Relaxed surfaces of WFe4PB2 (I4/mcm)

Miller indices refer to the conventional cell with roughly a = 5.6 Å, c = 10.3 Å. A slab's termination, or an adsorbate's site, needn't be the most stable one. Unless it was free, the lattice is the bulk crystal's, which may come from another functional.

A (001) slab (16 B, 32 Fe, 8 P and 8 W atoms), relaxed in r2SCAN:
64
Lattice="5.7712 0 0 0 5.7712 0 0 0 34.9344" pbc="T T F"
P 2.886 2.886 7.387
Fe 1.939 1.02 8.494
Fe 4.751 1.939 8.493
Fe 1.021 3.832 8.493
Fe 3.832 4.752 8.494
B 3.583 0.669 9.828
B 0.668 2.188 9.827
B 5.103 3.583 9.827
B 2.188 5.102 9.828
W 0 0 9.866
W 2.886 2.886 9.918
Fe 1.964 0.918 11.325
Fe 4.853 1.965 11.325
Fe 0.918 3.806 11.325
Fe 3.807 4.853 11.325
P 0 0 12.384
P 2.886 2.886 12.41
Fe 3.817 0.929 13.539
Fe 0.929 1.954 13.539
Fe 4.842 3.817 13.539
Fe 1.954 4.842 13.539
W 0 0 14.934
B 2.184 0.703 14.944
B 5.069 2.184 14.944
W 2.886 2.886 14.939
B 0.703 3.587 14.944
B 3.587 5.069 14.944
Fe 3.82 0.933 16.356
Fe 0.933 1.952 16.356
Fe 4.838 3.819 16.356
Fe 1.952 4.838 16.356
P 0 0 17.466
P 2.886 2.886 17.469
Fe 1.953 0.934 18.578
Fe 4.837 1.953 18.578
Fe 0.934 3.818 18.578
Fe 3.818 4.837 18.578
W 0 0 19.995
B 3.588 0.701 19.99
B 0.701 2.183 19.99
W 2.886 2.886 20
B 5.07 3.588 19.99
B 2.183 5.07 19.99
Fe 1.957 0.931 21.395
Fe 4.84 1.957 21.396
Fe 0.931 3.814 21.396
Fe 3.814 4.84 21.395
P 0 0 22.524
P 2.886 2.886 22.551
Fe 3.803 0.921 23.609
Fe 0.921 1.968 23.609
Fe 4.85 3.804 23.609
Fe 1.968 4.85 23.609
W 0 0 25.017
B 2.217 0.698 25.108
B 5.074 2.217 25.107
W 2.886 2.886 25.068
B 0.697 3.555 25.107
B 3.554 5.074 25.108
Fe 3.906 0.947 26.441
Fe 0.946 1.866 26.441
Fe 4.825 3.905 26.441
Fe 1.865 4.825 26.441
P 0 0 27.547

A (001) slab (16 B, 32 Fe, 8 P and 8 W atoms), relaxed in r2SCAN with the first 32 atoms held:
64
Lattice="5.7712 0 0 0 5.7712 0 0 0 33.8226" pbc="T T F"
P 0 0 12.419
P 2.886 2.886 12.419
Fe 3.82 0.934 13.53
Fe 0.934 1.951 13.53
Fe 4.837 3.82 13.53
Fe 1.951 4.837 13.53
W 0 0 14.943
B 2.184 0.701 14.943
B 5.07 2.184 14.943
W 2.886 2.886 14.943
B 0.701 3.587 14.943
B 3.587 5.07 14.943
Fe 3.82 0.934 16.355
Fe 0.934 1.951 16.355
Fe 4.837 3.82 16.355
Fe 1.951 4.837 16.355
P 0 0 17.467
P 2.886 2.886 17.467
Fe 1.951 0.934 18.579
Fe 4.837 1.951 18.579
Fe 0.934 3.82 18.579
Fe 3.82 4.837 18.579
W 0 0 19.991
B 3.587 0.701 19.991
B 0.701 2.184 19.991
W 2.886 2.886 19.991
B 5.07 3.587 19.991
B 2.184 5.07 19.991
Fe 1.951 0.934 21.404
Fe 4.837 1.951 21.404
Fe 0.934 3.82 21.404
Fe 3.82 4.837 21.404
P 0 0 7.388
P 2.886 2.886 7.388
Fe 1.852 1.034 8.453
Fe 4.738 1.852 8.453
Fe 1.034 3.919 8.453
Fe 3.919 4.738 8.453
W 0 0 9.904
B 3.552 0.666 9.851
B 0.666 2.219 9.851
W 2.886 2.886 9.904
B 5.105 3.552 9.851
B 2.219 5.105 9.851
Fe 1.952 0.934 11.302
Fe 4.837 1.952 11.302
Fe 0.934 3.82 11.302
Fe 3.82 4.837 11.302
P 0 0 22.551
P 2.886 2.886 22.551
Fe 3.799 0.914 23.601
Fe 0.914 1.972 23.601
Fe 4.858 3.799 23.601
Fe 1.972 4.858 23.601
W 0 0 25.057
B 2.207 0.679 25.128
B 5.092 2.207 25.128
W 2.886 2.886 25.057
B 0.679 3.565 25.128
B 3.565 5.092 25.128
Fe 3.88 0.994 26.433
Fe 0.994 1.892 26.433
Fe 4.778 3.879 26.433
Fe 1.892 4.777 26.433

A (102) slab (24 B, 48 Fe, 12 P and 12 W atoms, net moment 0.2 μB), relaxed in r2SCAN:
96
Lattice="5.7712 0 0 0 15.3356 0 0 0 25.1634" pbc="T T F"
Fe 4.758 3.737 7.478
B 5.02 5.89 7.467
Fe 1.014 11.405 7.478
B 0.751 13.558 7.467
Fe 1.748 0.065 7.779
P 5.75 1.607 7.804
W 2.857 5.457 7.849
Fe 4.024 7.733 7.779
P 0.022 9.275 7.804
W 2.914 13.125 7.849
B 0.649 4.953 7.998
B 5.122 12.62 7.998
Fe 1.853 3.077 8.067
Fe 3.918 10.745 8.067
Fe 0.795 7.043 8.323
Fe 4.977 14.711 8.323
Fe 3.813 1.683 9.223
B 3.524 3.827 9.229
Fe 1.958 9.351 9.223
B 2.248 11.494 9.229
Fe 4.737 5.698 9.59
Fe 1.034 13.365 9.59
W 5.755 3.327 9.727
P 2.768 7.153 9.656
W 0.016 10.995 9.727
P 3.003 14.821 9.656
Fe 0.954 0.947 9.968
Fe 4.818 8.615 9.968
B 2.185 2.806 10.182
Fe 1.953 4.949 10.199
B 3.587 10.474 10.182
Fe 3.818 12.617 10.199
B 5.083 1.687 11.16
Fe 0.9 7.183 11.197
B 0.688 9.355 11.16
Fe 4.871 14.851 11.197
Fe 3.806 3.564 11.416
Fe 1.965 11.232 11.416
W 2.911 1.145 11.606
P 5.769 4.99 11.634
W 2.86 8.813 11.606
P 0.002 12.658 11.634
Fe 3.782 6.425 11.871
Fe 1.989 14.093 11.871
B 0.731 0.619 12.098
Fe 0.943 2.786 12.067
B 5.04 8.287 12.098
Fe 4.829 10.454 12.067
Fe 1.943 5.014 13.096
B 2.154 7.181 13.066
Fe 3.828 12.682 13.096
B 3.617 14.849 13.066
Fe 4.875 1.375 13.292
Fe 0.896 9.043 13.292
P 2.887 2.81 13.529
P 2.884 10.478 13.529
W 5.745 6.655 13.558
W 0.026 14.323 13.558
Fe 4.85 4.236 13.748
Fe 0.921 11.904 13.748
Fe 1.986 0.617 13.966
B 3.574 6.114 14.003
Fe 3.786 8.285 13.966
B 2.197 13.781 14.003
Fe 0.933 2.851 14.965
B 0.701 4.994 14.982
Fe 4.839 10.519 14.965
B 5.07 12.662 14.982
Fe 1.932 6.853 15.195
Fe 3.839 14.521 15.195
W 2.902 4.473 15.437
W 2.869 12.141 15.437
P 0.118 0.647 15.508
P 5.654 8.315 15.508
Fe 3.92 2.103 15.574
Fe 1.851 9.77 15.574
B 5.133 3.974 15.934
Fe 4.844 6.117 15.941
B 0.638 11.642 15.934
Fe 0.928 13.785 15.941
Fe 2.091 0.757 16.84
Fe 3.68 8.425 16.84
Fe 1.033 4.723 17.096
Fe 4.739 12.391 17.096
B 2.237 2.848 17.166
B 3.535 10.516 17.166
W 0.028 2.344 17.314
W 5.743 10.011 17.314
Fe 4.633 0.068 17.384
P 2.907 6.193 17.359
Fe 1.138 7.736 17.384
P 2.864 13.861 17.359
B 3.637 1.91 17.696
Fe 3.899 4.063 17.686
B 2.134 9.578 17.696
Fe 1.872 11.731 17.686

A (101) slab (24 B, 48 Fe, 12 P and 12 W atoms, net moment 0.9 μB), relaxed in r2SCAN:
96
Lattice="5.7712 0 0 0 11.6301 0 0 0 29.7715" pbc="T T F"
P 2.944 0.695 7.468
Fe 4.05 5.031 7.849
Fe 1.228 10.772 7.814
B 2.191 8.952 8.143
B 5.138 3.273 8.18
W 2.918 2.889 8.51
W 0.019 8.68 8.637
Fe 3.722 10.343 8.558
Fe 0.892 4.565 8.75
Fe 4.8 1.198 8.826
Fe 1.869 6.945 8.838
B 3.58 8.236 8.934
B 0.681 2.553 9.113
Fe 1.906 0.737 9.612
Fe 4.819 6.515 9.626
P 5.688 10.901 9.788
P 2.851 5.071 9.898
Fe 4.732 3.652 10.227
Fe 1.877 9.507 10.208
B 3.556 1.843 10.481
B 0.674 7.662 10.511
Fe 1.96 3.171 10.972
Fe 4.846 9.014 11.016
W 5.769 1.491 11.13
W 2.892 7.32 11.106
Fe 3.812 11.448 11.249
Fe 0.918 5.636 11.256
B 2.185 1.163 11.726
B 5.07 6.99 11.738
Fe 3.806 5.14 12.148
Fe 0.915 10.948 12.126
P 0.011 3.699 12.366
P 2.901 9.516 12.368
Fe 3.81 2.285 12.636
Fe 0.94 8.106 12.651
B 5.062 0.434 13.021
B 2.178 6.259 13.016
Fe 0.935 1.78 13.525
Fe 3.811 7.599 13.524
W 2.877 0.082 13.627
W 5.764 5.905 13.637
Fe 1.946 4.215 13.739
Fe 4.839 10.029 13.743
B 3.58 5.559 14.247
B 0.697 11.366 14.244
Fe 4.839 3.704 14.626
Fe 1.953 9.522 14.634
P 2.888 2.277 14.885
P 0.002 8.096 14.886
Fe 4.839 0.851 15.138
Fe 1.953 6.669 15.145
B 0.694 4.814 15.525
B 3.582 10.637 15.527
Fe 1.953 0.344 16.028
Fe 4.832 6.158 16.033
W 2.878 4.468 16.134
W 5.762 10.292 16.144
Fe 0.926 2.774 16.247
Fe 3.821 8.593 16.246
B 5.063 4.114 16.755
B 2.177 9.939 16.751
Fe 3.826 2.267 17.121
Fe 0.924 8.088 17.136
P 0.015 0.857 17.403
P 2.897 6.674 17.405
Fe 0.92 5.233 17.623
Fe 3.801 11.055 17.646
B 2.185 3.383 18.034
B 5.071 9.21 18.045
Fe 3.804 4.737 18.516
Fe 0.926 10.555 18.523
W 2.883 8.882 18.642
W 0.006 3.053 18.665
Fe 1.96 1.359 18.756
Fe 4.845 7.202 18.799
B 3.559 2.711 19.26
B 0.671 8.53 19.291
Fe 1.847 6.721 19.544
Fe 4.763 0.866 19.564
P 5.736 5.302 19.873
P 2.802 11.102 19.983
Fe 1.933 3.858 20.146
Fe 4.792 9.636 20.16
B 3.566 7.82 20.659
B 0.694 2.137 20.837
Fe 4.754 3.428 20.934
Fe 1.914 9.175 20.946
Fe 3.777 5.808 21.022
W 2.904 1.693 21.135
Fe 0.837 0.03 21.214
W 0.032 7.484 21.261
B 5.076 1.421 21.629
B 2.252 7.1 21.592
Fe 1.165 5.342 21.923
Fe 4.113 11.231 21.958
P 0.058 9.678 22.304
